Relaxed surfaces of Ba3Ni2O6 (I4/mmm)

Miller indices refer to the conventional cell with roughly a = 4.0 Å, c = 21.6 Å. A slab's termination, or an adsorbate's site, needn't be the most stable one. Unless it was free, the lattice is the bulk crystal's, which may come from another functional.

A (110) slab (24 Ba, 16 Ni and 48 O atoms, net moment 1.5 μB), relaxed in r2SCAN with the first 36 atoms held:
88
Lattice="5.5221 0 0 0 21.5489 0 0 0 26.8442" pbc="T T F"
Ba 2.761 0 12.042
Ni 0 2.228 12.042
Ba 2.761 3.905 12.042
O 0 4.132 12.042
O 2.761 6.643 12.042
Ba 0 6.869 12.042
Ni 2.761 8.546 12.042
Ba 0 10.774 12.042
Ni 2.761 13.003 12.042
Ba 0 14.68 12.042
O 2.761 14.906 12.042
O 0 17.417 12.042
Ba 2.761 17.644 12.042
Ni 0 19.321 12.042
O 1.381 1.902 13.422
O 4.142 1.902 13.422
O 1.381 8.872 13.422
O 4.142 8.872 13.422
O 1.381 12.677 13.422
O 4.142 12.677 13.422
O 1.381 19.647 13.422
O 4.142 19.647 13.422
Ba 0 0 14.803
Ni 2.761 2.228 14.803
Ba 0 3.905 14.803
O 2.761 4.132 14.803
O 0 6.643 14.803
Ba 2.761 6.869 14.803
Ni 0 8.546 14.803
Ba 2.761 10.774 14.803
Ni 0 13.003 14.803
Ba 2.761 14.68 14.803
O 0 14.906 14.803
O 2.761 17.417 14.803
Ba 0 17.644 14.803
Ni 2.761 19.321 14.803
O 1.441 8.609 8.073
O 5.431 11.682 8.324
O 2.778 0.667 8.487
Ba 2.773 10.75 8.974
Ba 0.009 0.077 9.136
O 2.804 3.962 9.189
Ba 2.882 6.775 9.208
O 2.748 17.384 9.195
O 0.084 6.578 9.338
Ba 2.757 14.71 9.338
O 5.517 14.846 9.285
Ba 0.043 3.998 9.366
Ni 0.323 8.435 9.387
Ba 5.517 17.487 9.384
Ni 2.782 2.12 9.46
Ni 5.509 12.954 9.472
Ni 2.758 19.194 9.576
O 4.274 8.857 10.236
O 1.268 19.724 10.498
O 4.254 19.74 10.466
O 1.28 1.891 10.593
O 4.267 1.873 10.605
O 1.495 12.644 10.574
O 4.043 12.674 10.631
O 1.512 9.037 10.661
O 1.54 19.65 16.058
O 3.988 1.742 16.176
O 1.254 8.88 16.21
O 4.238 12.507 16.18
O 4.147 19.664 16.22
O 4.235 8.885 16.262
O 1.202 1.936 16.582
O 1.461 12.628 16.551
Ni 5.172 2.349 17.427
Ni 2.717 8.598 17.364
Ni 2.993 13.074 17.439
O 5.392 17.355 17.436
O 5.415 4.197 17.498
Ba 5.466 6.81 17.493
O 2.724 14.871 17.519
O 2.701 6.733 17.579
Ba 0.014 14.778 17.642
Ba 2.62 3.997 17.666
Ba 2.563 17.647 17.685
Ni 5.205 19.208 17.727
Ba 5.484 10.786 17.871
Ba 2.671 21.467 17.908
O 2.663 9.916 18.455
O 1.023 19.626 18.676
O 4.167 2.108 18.785
O 4.055 12.866 18.77
O 3.954 19.512 18.864

A (101) slab (18 Ba, 12 Ni and 36 O atoms), relaxed in r2SCAN:
66
Lattice="3.9047 0 0 0 21.8999 0 0 0 26.6481" pbc="T T F"
O 0 2.335 7.841
O 1.952 13.285 7.841
Ni 1.952 2.755 8.158
Ni 0 13.705 8.158
O 1.952 4.515 8.489
O 0 15.465 8.489
Ba 1.952 7.171 8.858
Ba 0 18.121 8.858
O 0 9.037 9.211
O 1.952 19.987 9.211
Ba 0 0.077 9.377
Ba 1.952 11.027 9.377
O 1.952 1.829 9.886
O 0 12.779 9.886
Ba 0 3.889 10.29
Ba 1.952 14.839 10.29
O 0 6.589 10.565
O 1.952 17.539 10.565
Ni 0 8.491 10.995
O 1.952 8.796 11.031
Ni 1.952 19.441 10.995
O 0 19.746 11.031
O 0 1.474 11.712
O 1.952 12.424 11.712
Ni 1.952 1.807 11.814
Ni 0 12.757 11.814
O 1.952 3.726 12.186
O 0 14.676 12.186
Ba 1.952 6.455 12.631
Ba 0 17.405 12.631
O 0 8.384 12.957
O 1.952 19.333 12.957
Ba 1.952 10.254 13.324
Ba 0 21.204 13.324
O 1.952 1.174 13.691
O 0 12.124 13.691
Ba 0 3.102 14.018
Ba 1.952 14.052 14.018
O 0 5.832 14.462
O 1.952 16.782 14.462
Ni 0 7.75 14.834
Ni 1.952 18.7 14.834
O 1.952 8.084 14.936
O 0 19.034 14.936
O 0 0.762 15.617
O 1.952 11.712 15.617
Ni 1.952 1.066 15.653
Ni 0 12.016 15.653
O 1.952 2.968 16.083
O 0 13.918 16.083
Ba 1.952 5.669 16.359
Ba 0 16.619 16.359
O 0 7.728 16.762
O 1.952 18.678 16.762
Ba 1.952 9.481 17.271
Ba 0 20.431 17.271
O 1.952 0.52 17.437
O 0 11.47 17.437
Ba 0 2.386 17.79
Ba 1.952 13.336 17.79
O 0 5.042 18.159
O 1.952 15.992 18.159
Ni 0 6.802 18.49
Ni 1.952 17.752 18.49
O 1.952 7.223 18.807
O 0 18.173 18.807

A (001) slab with OH added as an adsorbate (12 Ba, 1 H, 8 Ni and 25 O atoms, net moment 2.2 μB), relaxed in RPBE with the first 34 atoms held:
46
Lattice="3.9821 3.9821 0 -3.9821 3.9821 0 0 0 35.196" pbc="T T F"
O 0 0 6.68
O 0 3.982 6.68
Ba -1.991 1.991 6.939
Ba 1.991 1.991 6.939
Ni 0 0 8.589
Ni 0 3.982 8.589
O 0 1.991 8.925
O -1.991 3.982 8.925
O 1.991 3.982 8.925
O 0 5.973 8.925
Ba -1.991 1.991 10.878
Ba 1.991 1.991 10.878
O 0 1.991 12.77
O -1.991 3.982 12.77
O 1.991 3.982 12.77
O 0 5.973 12.77
Ni 0 0 13.136
Ni 0 3.982 13.136
Ba -1.991 1.991 14.809
Ba 1.991 1.991 14.809
O 0 0 15.074
O 0 3.982 15.074
O -1.991 1.991 17.622
O 1.991 1.991 17.622
Ba 0 0 17.887
Ba 0 3.982 17.887
Ni -1.991 1.991 19.56
Ni 1.991 1.991 19.56
O 0 1.991 19.926
O -1.991 3.982 19.926
O 1.991 3.982 19.926
O 0 5.973 19.926
Ba 0 0 21.818
Ba 0 3.982 21.818
O 0 2.011 23.747
O -1.971 3.982 23.747
O 1.971 3.982 23.747
O 0 5.953 23.747
Ni -1.991 1.991 24.07
Ni 1.991 1.991 24.07
Ba 0 3.982 25.844
O -1.991 1.991 25.879
O 1.991 1.991 25.879
Ba 0 0 26.04
O 0 0 28.469
H 0 0 29.437

A (001) slab with OH added as an adsorbate (12 Ba, 1 H, 8 Ni and 25 O atoms, net moment 1.8 μB), relaxed in RPBE with the first 34 atoms held:
46
Lattice="3.9821 3.9821 0 -3.9821 3.9821 0 0 0 35.196" pbc="T T F"
O 0 0 6.68
O 0 3.982 6.68
Ba -1.991 1.991 6.939
Ba 1.991 1.991 6.939
Ni 0 0 8.589
Ni 0 3.982 8.589
O 0 1.991 8.925
O -1.991 3.982 8.925
O 1.991 3.982 8.925
O 0 5.973 8.925
Ba -1.991 1.991 10.878
Ba 1.991 1.991 10.878
O 0 1.991 12.77
O -1.991 3.982 12.77
O 1.991 3.982 12.77
O 0 5.973 12.77
Ni 0 0 13.136
Ni 0 3.982 13.136
Ba -1.991 1.991 14.809
Ba 1.991 1.991 14.809
O 0 0 15.074
O 0 3.982 15.074
O -1.991 1.991 17.622
O 1.991 1.991 17.622
Ba 0 0 17.887
Ba 0 3.982 17.887
Ni -1.991 1.991 19.56
Ni 1.991 1.991 19.56
O 0 1.991 19.926
O -1.991 3.982 19.926
O 1.991 3.982 19.926
O 0 5.973 19.926
Ba 0 0 21.818
Ba 0 3.982 21.818
O -1.923 4.167 23.611
O -0.205 1.896 23.723
O 0.33 6.059 23.816
O 1.874 3.62 23.886
Ni 1.646 1.896 24.199
Ni -1.958 2.376 24.173
O -1.963 2.207 25.964
O -2.121 5.743 26.011
Ba 3.714 3.974 26.143
Ba 0.094 4.117 26.147
O 1.905 4.06 28.034
H 1.939 4.46 28.916

A (001) slab with OH added as an adsorbate (12 Ba, 1 H, 8 Ni and 25 O atoms, net moment 2 μB), relaxed in RPBE with the first 34 atoms held:
46
Lattice="3.9821 3.9821 0 -3.9821 3.9821 0 0 0 35.196" pbc="T T F"
O 0 0 6.68
O 0 3.982 6.68
Ba -1.991 1.991 6.939
Ba 1.991 1.991 6.939
Ni 0 0 8.589
Ni 0 3.982 8.589
O 0 1.991 8.925
O -1.991 3.982 8.925
O 1.991 3.982 8.925
O 0 5.973 8.925
Ba -1.991 1.991 10.878
Ba 1.991 1.991 10.878
O 0 1.991 12.77
O -1.991 3.982 12.77
O 1.991 3.982 12.77
O 0 5.973 12.77
Ni 0 0 13.136
Ni 0 3.982 13.136
Ba -1.991 1.991 14.809
Ba 1.991 1.991 14.809
O 0 0 15.074
O 0 3.982 15.074
O -1.991 1.991 17.622
O 1.991 1.991 17.622
Ba 0 0 17.887
Ba 0 3.982 17.887
Ni -1.991 1.991 19.56
Ni 1.991 1.991 19.56
O 0 1.991 19.926
O -1.991 3.982 19.926
O 1.991 3.982 19.926
O 0 5.973 19.926
Ba 0 0 21.818
Ba 0 3.982 21.818
O 0.026 2.014 23.719
O -1.968 4.008 23.719
O 1.993 4.013 23.775
O 0.031 5.975 23.775
Ni 1.932 1.932 24.054
Ni 1.978 5.96 24.09
O 1.934 1.934 25.854
O -1.947 2.035 25.918
Ba 0.031 4.013 25.89
Ba 3.917 3.917 25.979
O 2.871 2.871 28.019
H 2.516 2.516 28.848

A (001) slab with O added as an adsorbate (24 Ba, 16 Ni and 49 O atoms, net moment 2.1 μB), relaxed in RPBE with the first 44 atoms held:
89
Lattice="7.9641 0 0 0 7.9641 0 0 0 35.196" pbc="T T F"
O 0 0 6.68
O 3.982 0 6.68
O 0 3.982 6.68
O 3.982 3.982 6.68
Ba 1.991 1.991 6.94
Ba 5.973 1.991 6.94
Ba 1.991 5.973 6.94
Ba 5.973 5.973 6.94
Ni 0 0 8.59
Ni 3.982 0 8.59
Ni 0 3.982 8.59
Ni 3.982 3.982 8.59
O 1.991 0 8.926
O 5.973 0 8.926
O 0 1.991 8.926
O 3.982 1.991 8.926
O 1.991 3.982 8.926
O 5.973 3.982 8.926
O 0 5.973 8.926
O 3.982 5.973 8.926
Ba 1.991 1.991 10.879
Ba 5.973 1.991 10.879
Ba 1.991 5.973 10.879
Ba 5.973 5.973 10.879
O 1.991 0 12.77
O 5.973 0 12.77
O 0 1.991 12.77
O 3.982 1.991 12.77
O 1.991 3.982 12.77
O 5.973 3.982 12.77
O 0 5.973 12.77
O 3.982 5.973 12.77
Ni 0 0 13.136
Ni 3.982 0 13.136
Ni 0 3.982 13.136
Ni 3.982 3.982 13.136
Ba 1.991 1.991 14.809
Ba 5.973 1.991 14.809
Ba 1.991 5.973 14.809
Ba 5.973 5.973 14.809
O 0 0 15.075
O 3.982 0 15.075
O 0 3.982 15.075
O 3.982 3.982 15.075
O 1.991 1.991 17.618
O 5.972 1.991 17.622
O 1.989 5.973 17.622
O 5.973 5.973 17.625
Ba 3.982 3.984 17.889
Ba 7.963 3.983 17.889
Ba 3.982 7.963 17.889
Ba 7.963 7.963 17.889
Ni 1.991 1.991 19.558
Ni 5.972 1.991 19.561
Ni 1.989 5.973 19.564
Ni 5.973 5.973 19.567
O 1.99 0.001 19.927
O 5.972 0.002 19.933
O 3.983 1.991 19.926
O 7.962 1.991 19.923
O 1.99 3.981 19.927
O 5.972 3.98 19.933
O 0.001 5.973 19.938
O 3.979 5.973 19.934
Ba 0.007 0.008 21.827
Ba 3.974 0.001 21.827
Ba 0.007 3.974 21.827
Ba 3.974 3.981 21.827
O 0.043 5.973 23.728
O 1.99 0.004 23.788
O 0.011 1.991 23.82
O 3.965 1.991 23.789
O 1.99 3.978 23.788
O 5.971 3.996 23.756
O 3.924 5.973 23.769
O 5.971 7.95 23.756
Ni 1.977 1.991 24.075
Ni 5.969 1.991 24.12
Ni 1.974 5.973 24.094
Ni 6.011 5.973 24.093
Ba 4.03 4.044 25.752
Ba 7.94 4.004 25.812
Ba 4.03 7.902 25.752
Ba 7.94 7.942 25.812
O 5.924 1.991 25.98
O 1.988 5.973 25.98
O 5.992 5.973 26.03
O 2.226 1.991 26.179
O 1.214 1.991 27.186

A (001) slab with O added as an adsorbate (24 Ba, 16 Ni and 49 O atoms, net moment 1 μB), relaxed in RPBE with the first 44 atoms held:
89
Lattice="7.9641 0 0 0 7.9641 0 0 0 35.196" pbc="T T F"
O 0 0 6.68
O 3.982 0 6.68
O 0 3.982 6.68
O 3.982 3.982 6.68
Ba 1.991 1.991 6.94
Ba 5.973 1.991 6.94
Ba 1.991 5.973 6.94
Ba 5.973 5.973 6.94
Ni 0 0 8.59
Ni 3.982 0 8.59
Ni 0 3.982 8.59
Ni 3.982 3.982 8.59
O 1.991 0 8.926
O 5.973 0 8.926
O 0 1.991 8.926
O 3.982 1.991 8.926
O 1.991 3.982 8.926
O 5.973 3.982 8.926
O 0 5.973 8.926
O 3.982 5.973 8.926
Ba 1.991 1.991 10.879
Ba 5.973 1.991 10.879
Ba 1.991 5.973 10.879
Ba 5.973 5.973 10.879
O 1.991 0 12.77
O 5.973 0 12.77
O 0 1.991 12.77
O 3.982 1.991 12.77
O 1.991 3.982 12.77
O 5.973 3.982 12.77
O 0 5.973 12.77
O 3.982 5.973 12.77
Ni 0 0 13.136
Ni 3.982 0 13.136
Ni 0 3.982 13.136
Ni 3.982 3.982 13.136
Ba 1.991 1.991 14.809
Ba 5.973 1.991 14.809
Ba 1.991 5.973 14.809
Ba 5.973 5.973 14.809
O 0 0 15.075
O 3.982 0 15.075
O 0 3.982 15.075
O 3.982 3.982 15.075
O 1.989 1.989 17.617
O 5.972 1.988 17.62
O 1.988 5.972 17.62
O 5.973 5.973 17.623
Ba 3.981 3.981 17.886
Ba 7.962 3.98 17.887
Ba 3.98 7.962 17.887
Ba 7.962 7.962 17.888
Ni 1.989 1.989 19.557
Ni 5.971 1.988 19.56
Ni 1.988 5.971 19.56
Ni 5.972 5.972 19.565
O 5.972 0.001 19.936
O 3.98 1.988 19.923
O 7.962 1.987 19.926
O 1.988 3.98 19.923
O 5.972 3.978 19.926
O 0.001 5.972 19.936
O 3.978 5.972 19.926
O 1.987 7.962 19.926
Ba 0.005 0.005 21.826
Ba 3.973 -0.001 21.823
Ba -0.001 3.973 21.823
Ba 3.979 3.979 21.817
O 5.962 0.009 23.748
O 0.009 5.962 23.748
O 1.99 0.013 23.817
O 0.013 1.99 23.817
O 3.987 1.991 23.755
O 1.991 3.987 23.755
O 5.981 3.97 23.765
O 3.97 5.981 23.765
Ni 1.984 1.984 24.054
Ni 5.956 1.977 24.103
Ni 1.977 5.956 24.103
Ni 5.981 5.981 24.08
Ba 7.962 3.956 25.792
Ba 4.078 4.078 25.754
Ba 7.888 7.888 25.802
Ba 3.956 7.962 25.792
O 5.945 1.984 25.971
O 1.984 5.945 25.971
O 5.978 5.978 26.036
O 2.225 2.225 26.134
O 1.545 1.545 27.18

A (001) slab with O2H added as an adsorbate (24 Ba, 1 H, 16 Ni and 50 O atoms, net moment 6.3 μB), relaxed in RPBE with the first 44 atoms held:
91
Lattice="7.9641 0 0 0 7.9641 0 0 0 35.196" pbc="T T F"
O 0 0 6.68
O 3.982 0 6.68
O 0 3.982 6.68
O 3.982 3.982 6.68
Ba 1.991 1.991 6.94
Ba 5.973 1.991 6.94
Ba 1.991 5.973 6.94
Ba 5.973 5.973 6.94
Ni 0 0 8.59
Ni 3.982 0 8.59
Ni 0 3.982 8.59
Ni 3.982 3.982 8.59
O 1.991 0 8.926
O 5.973 0 8.926
O 0 1.991 8.926
O 3.982 1.991 8.926
O 1.991 3.982 8.926
O 5.973 3.982 8.926
O 0 5.973 8.926
O 3.982 5.973 8.926
Ba 1.991 1.991 10.879
Ba 5.973 1.991 10.879
Ba 1.991 5.973 10.879
Ba 5.973 5.973 10.879
O 1.991 0 12.77
O 5.973 0 12.77
O 0 1.991 12.77
O 3.982 1.991 12.77
O 1.991 3.982 12.77
O 5.973 3.982 12.77
O 0 5.973 12.77
O 3.982 5.973 12.77
Ni 0 0 13.136
Ni 3.982 0 13.136
Ni 0 3.982 13.136
Ni 3.982 3.982 13.136
Ba 1.991 1.991 14.809
Ba 5.973 1.991 14.809
Ba 1.991 5.973 14.809
Ba 5.973 5.973 14.809
O 0 0 15.075
O 3.982 0 15.075
O 0 3.982 15.075
O 3.982 3.982 15.075
O 1.985 2.003 17.612
O 5.981 1.997 17.625
O 1.984 5.965 17.612
O 5.982 5.965 17.626
Ba 3.985 0 17.864
Ba 7.962 0 17.891
Ba 3.986 3.983 17.89
Ba 7.962 3.983 17.883
Ni 1.977 2.005 19.559
Ni 5.989 2.001 19.576
Ni 1.977 5.961 19.561
Ni 5.989 5.965 19.578
O 1.97 0.002 19.89
O 5.991 0 19.925
O 3.983 2.008 19.929
O 3.978 5.961 19.929
O 0.004 2.003 19.98
O 1.989 3.988 19.954
O 5.984 3.975 19.976
O 0.008 5.959 19.985
Ba 3.951 0.006 21.681
Ba 3.978 3.991 21.834
Ba 0.024 3.98 21.853
Ba 0.024 7.962 21.863
O 5.905 7.854 23.461
O 6.03 4.51 23.59
O 2.063 0.165 23.657
O 4.133 2.018 23.798
O 3.782 5.971 23.817
O 1.975 3.524 23.856
O 0.431 6.046 23.917
O 7.575 1.857 24.034
Ni 5.647 6.175 24.193
Ni 5.831 1.537 24.297
Ni 2.337 1.822 24.346
Ni 2.112 6.444 24.405
Ba 7.916 4.012 25.587
Ba 3.946 4.032 25.81
O 5.819 2.057 26.048
O 5.836 6.138 26.038
O 2.142 1.829 26.226
O 2.11 6.117 26.236
Ba 7.951 0.064 26.271
Ba 4.169 0.046 27.036
O 6.32 0.334 28.48
O 5.827 7.062 29.187
H 5.827 7.385 30.104

A (001) slab with O2H added as an adsorbate (24 Ba, 1 H, 16 Ni and 50 O atoms, net moment 5.3 μB), relaxed in RPBE with the first 44 atoms held:
91
Lattice="7.9641 0 0 0 7.9641 0 0 0 35.196" pbc="T T F"
O 0 0 6.68
O 3.982 0 6.68
O 0 3.982 6.68
O 3.982 3.982 6.68
Ba 1.991 1.991 6.94
Ba 5.973 1.991 6.94
Ba 1.991 5.973 6.94
Ba 5.973 5.973 6.94
Ni 0 0 8.59
Ni 3.982 0 8.59
Ni 0 3.982 8.59
Ni 3.982 3.982 8.59
O 1.991 0 8.926
O 5.973 0 8.926
O 0 1.991 8.926
O 3.982 1.991 8.926
O 1.991 3.982 8.926
O 5.973 3.982 8.926
O 0 5.973 8.926
O 3.982 5.973 8.926
Ba 1.991 1.991 10.879
Ba 5.973 1.991 10.879
Ba 1.991 5.973 10.879
Ba 5.973 5.973 10.879
O 1.991 0 12.77
O 5.973 0 12.77
O 0 1.991 12.77
O 3.982 1.991 12.77
O 1.991 3.982 12.77
O 5.973 3.982 12.77
O 0 5.973 12.77
O 3.982 5.973 12.77
Ni 0 0 13.136
Ni 3.982 0 13.136
Ni 0 3.982 13.136
Ni 3.982 3.982 13.136
Ba 1.991 1.991 14.809
Ba 5.973 1.991 14.809
Ba 1.991 5.973 14.809
Ba 5.973 5.973 14.809
O 0 0 15.075
O 3.982 0 15.075
O 0 3.982 15.075
O 3.982 3.982 15.075
O 1.989 1.989 17.621
O 5.972 1.991 17.622
O 1.989 5.976 17.618
O 5.972 5.974 17.625
Ba 3.982 0 17.889
Ba 7.962 0 17.891
Ba 3.981 3.983 17.89
Ba 7.962 3.983 17.888
Ni 1.988 1.989 19.559
Ni 5.972 1.99 19.563
Ni 1.988 5.977 19.558
Ni 5.972 5.975 19.565
O 1.988 0 19.93
O 5.972 0.001 19.934
O 0 1.99 19.929
O 3.978 1.991 19.927
O 1.989 3.983 19.919
O 5.971 3.982 19.929
O 3.98 5.975 19.927
O 7.963 5.976 19.93
Ba 0.001 0.001 21.848
Ba 3.977 0.001 21.833
Ba 0.006 3.983 21.824
Ba 3.969 3.983 21.827
O 5.969 3.983 23.737
O 1.999 0.003 23.761
O 5.966 0.001 23.779
O 3.985 1.992 23.767
O 7.956 1.999 23.767
O 1.986 3.98 23.784
O 3.979 5.974 23.766
O 7.959 5.967 23.766
Ni 1.977 1.966 24.13
Ni 5.975 1.987 24.088
Ni 1.977 6.003 24.128
Ni 5.976 5.981 24.09
Ba 3.971 3.984 25.748
Ba 4.002 0.002 25.833
Ba 7.962 3.984 25.765
Ba 7.923 0.002 25.939
O 5.96 2.034 25.941
O 5.958 5.933 25.946
O 1.993 1.983 26.013
O 1.991 5.985 26.009
O 7.005 0.013 28.618
O 5.587 7.948 28.753
H 5.474 0.007 29.723

A (001) slab with O2H added as an adsorbate (24 Ba, 1 H, 16 Ni and 50 O atoms, net moment 5.5 μB), relaxed in RPBE with the first 44 atoms held:
91
Lattice="7.9641 0 0 0 7.9641 0 0 0 35.196" pbc="T T F"
O 0 0 6.68
O 3.982 0 6.68
O 0 3.982 6.68
O 3.982 3.982 6.68
Ba 1.991 1.991 6.94
Ba 5.973 1.991 6.94
Ba 1.991 5.973 6.94
Ba 5.973 5.973 6.94
Ni 0 0 8.59
Ni 3.982 0 8.59
Ni 0 3.982 8.59
Ni 3.982 3.982 8.59
O 1.991 0 8.926
O 5.973 0 8.926
O 0 1.991 8.926
O 3.982 1.991 8.926
O 1.991 3.982 8.926
O 5.973 3.982 8.926
O 0 5.973 8.926
O 3.982 5.973 8.926
Ba 1.991 1.991 10.879
Ba 5.973 1.991 10.879
Ba 1.991 5.973 10.879
Ba 5.973 5.973 10.879
O 1.991 0 12.77
O 5.973 0 12.77
O 0 1.991 12.77
O 3.982 1.991 12.77
O 1.991 3.982 12.77
O 5.973 3.982 12.77
O 0 5.973 12.77
O 3.982 5.973 12.77
Ni 0 0 13.136
Ni 3.982 0 13.136
Ni 0 3.982 13.136
Ni 3.982 3.982 13.136
Ba 1.991 1.991 14.809
Ba 5.973 1.991 14.809
Ba 1.991 5.973 14.809
Ba 5.973 5.973 14.809
O 0 0 15.075
O 3.982 0 15.075
O 0 3.982 15.075
O 3.982 3.982 15.075
O 1.987 1.991 17.616
O 5.976 1.991 17.619
O 1.99 5.973 17.626
O 5.973 5.973 17.623
Ba 3.982 0 17.888
Ba 0 3.984 17.89
Ba 3.982 3.983 17.888
Ba 0 7.963 17.89
Ni 1.986 1.992 19.556
Ni 5.978 1.992 19.557
Ni 1.99 5.974 19.566
Ni 5.974 5.974 19.564
O 1.989 0.002 19.927
O 5.974 0.002 19.927
O 0 1.991 19.93
O 3.981 1.991 19.91
O 1.989 3.981 19.927
O 5.974 3.98 19.927
O 3.982 5.974 19.931
O 7.963 5.974 19.935
Ba 0.001 0.004 21.844
Ba 3.981 0.02 21.823
Ba 0.001 3.979 21.843
Ba 3.981 3.964 21.823
O 7.952 1.992 23.745
O 3.983 5.974 23.704
O 1.993 0 23.766
O 4.008 1.992 23.796
O 1.994 3.984 23.766
O 5.97 4.007 23.766
O -0.001 5.974 23.792
O 5.971 7.941 23.767
Ni 1.936 1.992 24.14
Ni 6.014 1.992 24.143
Ni 1.988 5.974 24.07
Ni 5.971 5.974 24.057
Ba 3.98 0.012 25.75
Ba 3.98 3.971 25.751
Ba 7.959 4.06 25.936
O 2.079 5.974 25.912
O 5.889 5.974 25.88
Ba 7.96 7.887 25.937
O 1.963 1.992 26.018
O 6.003 1.992 26.028
O 0.178 5.971 28.102
O 6.907 5.991 28.869
H 7.255 5.983 29.782

A (001) slab (24 Ba, 16 Ni and 48 O atoms, net moment 0.9 μB), relaxed in RPBE with the first 44 atoms held:
88
Lattice="7.9641 0 0 0 7.9641 0 0 0 35.196" pbc="T T F"
O 0 0 6.68
O 3.982 0 6.68
O 0 3.982 6.68
O 3.982 3.982 6.68
Ba 1.991 1.991 6.94
Ba 5.973 1.991 6.94
Ba 1.991 5.973 6.94
Ba 5.973 5.973 6.94
Ni 0 0 8.59
Ni 3.982 0 8.59
Ni 0 3.982 8.59
Ni 3.982 3.982 8.59
O 1.991 0 8.926
O 5.973 0 8.926
O 0 1.991 8.926
O 3.982 1.991 8.926
O 1.991 3.982 8.926
O 5.973 3.982 8.926
O 0 5.973 8.926
O 3.982 5.973 8.926
Ba 1.991 1.991 10.879
Ba 5.973 1.991 10.879
Ba 1.991 5.973 10.879
Ba 5.973 5.973 10.879
O 1.991 0 12.77
O 5.973 0 12.77
O 0 1.991 12.77
O 3.982 1.991 12.77
O 1.991 3.982 12.77
O 5.973 3.982 12.77
O 0 5.973 12.77
O 3.982 5.973 12.77
Ni 0 0 13.136
Ni 3.982 0 13.136
Ni 0 3.982 13.136
Ni 3.982 3.982 13.136
Ba 1.991 1.991 14.809
Ba 5.973 1.991 14.809
Ba 1.991 5.973 14.809
Ba 5.973 5.973 14.809
O 0 0 15.075
O 3.982 0 15.075
O 0 3.982 15.075
O 3.982 3.982 15.075
O 1.992 1.992 17.622
O 5.974 1.992 17.623
O 1.992 5.974 17.622
O 5.974 5.974 17.622
Ba 0 0.001 17.889
Ba 3.982 0.001 17.889
Ba 0 3.983 17.889
Ba 3.982 3.983 17.889
Ni 1.991 1.992 19.563
Ni 5.973 1.992 19.564
Ni 1.991 5.974 19.563
Ni 5.973 5.974 19.563
O 1.992 0.001 19.931
O 5.974 0.002 19.932
O 0.001 1.993 19.932
O 3.983 1.993 19.932
O 1.992 3.984 19.932
O 5.974 3.983 19.932
O 0.001 5.975 19.932
O 3.983 5.975 19.932
Ba 0.001 0.001 21.825
Ba 3.982 0.001 21.826
Ba 0.001 3.983 21.825
Ba 3.983 3.984 21.825
O 1.992 0.001 23.775
O 5.974 0.002 23.776
O -0.001 1.993 23.777
O 3.982 1.993 23.775
O 1.992 3.982 23.777
O 5.974 3.986 23.776
O 0.003 5.975 23.777
O 3.983 5.974 23.777
Ni 1.992 1.994 24.117
Ni 5.975 1.993 24.118
Ni 1.991 5.976 24.118
Ni 5.973 5.974 24.118
Ba 0.001 0.002 25.767
Ba 3.983 0.003 25.766
Ba 0 3.983 25.767
Ba 3.983 3.984 25.767
O 1.992 1.992 26.028
O 5.973 1.993 26.029
O 1.992 5.975 26.028
O 5.974 5.975 26.028
